Relaxed surfaces of TeO3Cd4 (P-43m)

Miller indices refer to the conventional cell with roughly a = 5.4 Å. A slab's termination, or an adsorbate's site, needn't be the most stable one. Unless it was free, the lattice is the bulk crystal's, which may come from another functional.

A (110) slab (12 Cd, 9 O and 3 Te atoms), relaxed in r2SCAN with the first 8 atoms held:
24
Lattice="5.4149 0 0 0 7.6578 0 0 0 24.2337" pbc="T T F"
Cd 1.553 3.829 11.019
O 2.707 1.914 11.3
O 2.707 5.743 11.3
Cd 1.553 0 11.582
O 0 0 13.215
Cd 3.862 1.633 13.215
Te 0 3.829 13.215
Cd 3.862 6.025 13.215
Cd 2.629 0 7.598
O 2.82 2.078 7.694
O 2.82 5.579 7.694
Cd 1.63 3.829 7.808
Te 0.199 0 9.102
O 0.085 3.829 9.367
Cd 4.035 2.185 9.535
Cd 4.035 5.473 9.535
Cd 1.327 0 15.092
O 2.67 1.822 15.095
O 2.67 5.836 15.095
Cd 1.67 3.829 15.432
Cd 4.311 1.974 16.517
Cd 4.311 5.683 16.517
O 5.297 3.829 16.689
Te 0.3 0 17.74

A (100) slab (24 Cd, 18 O and 6 Te atoms), relaxed in r2SCAN with the first 20 atoms held:
48
Lattice="5.4149 0 0 0 10.8298 0 0 0 30.6246" pbc="T T F"
Te 0 0 12.605
O 2.707 2.707 12.605
Te 0 5.415 12.605
O 2.707 8.122 12.605
Cd 3.862 1.553 14.158
Cd 1.553 3.862 14.158
Cd 3.862 6.968 14.158
Cd 1.553 9.277 14.158
O 2.707 0 15.312
O 0 2.707 15.312
O 2.707 5.415 15.312
O 0 8.122 15.312
Cd 1.553 1.553 16.467
Cd 3.862 3.862 16.467
Cd 1.553 6.968 16.467
Cd 3.862 9.277 16.467
Te 0 0 18.02
O 2.707 2.707 18.02
Te 0 5.415 18.02
O 2.707 8.122 18.02
Te 0.964 0.926 6.863
Cd 1.718 3.171 8.469
Cd 1.355 9.605 8.745
Cd 4.416 1.039 8.782
O 3.108 4.555 9.233
Cd 3.988 6.486 9.202
O 2.547 8.018 9.521
O 5.269 8.168 9.663
O 2.824 0.209 9.853
O 0.145 2.585 9.893
Cd 4.013 3.637 11.042
Cd 3.78 9.253 10.957
Cd 1.653 1.524 11.136
Cd 1.292 7.282 11.107
Cd 4.123 1.867 19.518
Cd 3.762 6.939 19.489
Cd 1.402 9.052 19.582
Cd 1.635 3.838 19.668
O 5.27 8 20.732
O 2.591 5.624 20.771
O 0.146 2.753 20.962
O 2.868 2.603 21.104
Cd 1.427 1.071 21.423
O 2.307 9.97 21.391
Cd 0.999 6.454 21.843
Cd 4.06 4.19 21.88
Cd 3.697 8.586 22.156
Te 4.451 6.341 23.762

A (331) slab (36 Cd, 27 O and 9 Te atoms), relaxed in r2SCAN with the first 24 atoms held:
72
Lattice="7.6578 0 0 3.8289 16.6898 0 0 0 24.8659" pbc="T T F"
Cd 7.658 16.07 10.917
Cd 2.196 7.273 11.099
Cd 5.462 7.273 11.099
O 1.914 0.439 11.456
O 5.743 0.439 11.456
O 3.829 8.784 11.456
Te 7.658 8.784 11.456
Cd 3.829 15.941 11.465
Cd 3.829 4.65 12.159
Cd 5.462 12.543 12.342
Cd 9.854 12.543 12.342
Cd 7.658 4.521 12.707
O 1.914 5.71 12.698
O 5.743 5.71 12.698
O 3.829 14.055 12.698
Te 7.658 14.055 12.698
Cd 3.829 9.921 13.401
Cd 1.633 1.124 13.584
Cd 6.025 1.124 13.584
Te 3.829 2.635 13.94
O 7.658 2.635 13.94
Cd 7.658 9.792 13.949
O 5.743 10.98 13.94
O 9.572 10.98 13.94
Te 3.829 10.583 7.027
Cd 2.09 8.703 7.772
Cd 5.567 8.703 7.772
Cd 3.829 0.252 7.925
Cd 7.658 1.22 7.96
O 2.062 1.38 8.1
O 5.595 1.38 8.1
O 7.658 8.883 8.112
Te 3.829 15.05 8.437
O 2.207 6.825 8.839
O 5.451 6.825 8.839
Cd 3.829 5.379 8.934
Cd 7.658 6.642 8.913
O 7.658 14.951 8.928
Cd 5.951 13.679 9.348
Cd 9.365 13.679 9.348
Cd 7.658 10.75 9.617
Te 7.658 3.969 9.824
Cd 3.829 10.518 10.031
O 3.829 3.655 10.137
Cd 2.154 2.206 10.17
Cd 5.504 2.206 10.17
O 5.724 11.727 10.192
O 9.591 11.727 10.192
Cd 1.667 6.402 14.873
Cd 5.991 6.402 14.873
Cd 3.829 14.901 14.873
O 7.658 7.882 15.137
O 5.653 16.222 15.096
O 9.663 16.222 15.096
Cd 7.658 15.243 15.303
Te 3.829 7.977 15.383
O 7.658 13.214 15.897
Cd 5.91 12.013 15.996
Cd 9.406 12.013 15.996
Cd 7.658 3.539 16.149
O 1.83 4.666 16.094
O 5.827 4.666 16.094
Cd 3.829 3.953 16.481
Cd 1.954 0.851 16.864
Cd 5.704 0.851 16.864
O 3.829 1.772 17.032
Cd 7.658 9.148 16.961
Te 3.829 13.435 17.203
O 5.893 10.244 17.316
O 9.423 10.244 17.316
Cd 3.829 10.011 17.393
Te 7.658 1.798 18.443

A (311) slab (56 Cd, 42 O and 14 Te atoms), relaxed in r2SCAN with the first 44 atoms held:
112
Lattice="13.2637 0 0 4.4212 14.6636 0 0 0 25.5685" pbc="T T F"
O 5.527 0.333 11.38
O 12.158 0.333 11.38
O 6.632 3.999 11.38
Te 13.264 3.999 11.38
O 7.737 7.665 11.38
O 14.369 7.665 11.38
O 8.842 11.331 11.38
Te 15.474 11.331 11.38
Cd 8.842 3.627 11.608
Cd 9.785 6.754 11.608
Cd 11.053 10.958 11.608
Cd 11.996 14.085 11.608
Cd 2.536 3.235 11.848
Cd 4.746 10.566 11.848
Cd 3.153 7.048 12.088
Cd 5.364 14.379 12.088
O 2.211 1.333 13.012
Te 8.842 1.333 13.012
O 3.316 4.999 13.012
O 9.948 4.999 13.012
O 4.421 8.665 13.012
Te 11.053 8.665 13.012
O 5.527 12.331 13.012
O 12.158 12.331 13.012
Cd 4.421 0.96 13.241
Cd 5.364 4.087 13.241
Cd 6.632 8.292 13.241
Cd 7.575 11.419 13.241
Cd 11.378 0.569 13.481
Cd 13.589 7.9 13.481
Cd 11.996 4.381 13.721
Cd 14.207 11.713 13.721
O 5.527 2.333 14.645
O 12.158 2.333 14.645
Te 6.632 5.999 14.645
O 13.264 5.999 14.645
O 7.737 9.665 14.645
O 14.369 9.665 14.645
Te 8.842 13.331 14.645
O 15.474 13.331 14.645
Cd 0.943 1.421 14.873
Cd 2.211 5.626 14.873
Cd 3.153 8.753 14.873
Cd 4.421 12.958 14.873
Te 6.956 3.15 7.83
Te 8.358 8.286 7.844
Cd 13.201 0.02 7.865
Cd 15.444 7.307 7.881
O 16.406 13.049 8.04
O 14.057 5.815 8.122
O 2.949 9.195 8.397
O 13.763 1.929 8.485
O 8.121 6.442 8.5
Cd 3.912 11.18 8.634
Cd 1.539 3.909 8.691
Cd 9.689 4.949 8.843
Cd 10.935 8.675 8.832
Cd 8.633 1.364 8.854
O 12.616 9.933 8.932
Cd 12.795 12.073 8.987
Cd 2.476 1.054 9.339
Cd 4.888 8.327 9.274
Te 6.498 13.116 9.408
Te 4.147 5.796 9.546
O 13.467 14.073 9.465
O 10.007 2.99 9.683
O 10.944 6.613 9.672
O 3.334 2.863 9.813
O 5.603 10.193 9.845
Cd 14.431 9.283 9.917
Cd 11.95 2.073 10.013
Cd 15.508 13.721 10.003
Cd 13.077 6.416 10.066
Cd 5.63 2.328 10.22
O 11.11 12.563 10.165
Cd 6.859 5.919 10.337
Cd 7.853 9.692 10.327
Cd 9.093 13.265 10.385
Cd 9.265 5.248 15.11
Cd 11.504 12.581 15.091
Cd 7.504 1.668 15.29
Cd 9.72 9.043 15.296
O 11.178 4.646 15.858
O 13.411 11.973 15.887
O 8.676 3.258 16.297
O 3.153 7.02 16.253
O 10.899 10.607 16.312
O 5.354 14.355 16.254
O 9.915 7.162 16.409
O 12.12 14.476 16.439
Cd 10.857 2.653 16.457
Cd 12.155 6.384 16.532
Cd 13.079 9.988 16.471
Cd 14.374 13.716 16.543
Cd 4.195 2.618 16.588
Cd 6.411 9.955 16.598
Te 1.57 3.412 16.907
Te 3.784 10.742 16.906
Cd 5.046 6.385 17.086
Cd 7.251 13.718 17.075
Cd 7.071 3.894 17.299
Cd 9.295 11.25 17.311
Cd 5.959 0.062 17.393
Cd 8.181 7.406 17.38
Cd 13.342 1.089 17.697
O 5.178 4.301 17.735
Cd 15.557 8.415 17.696
O 7.395 11.638 17.74
O 4.113 0.694 17.778
O 6.333 8.024 17.78
Te 10.794 0.789 18.531
Te 13.008 8.106 18.529
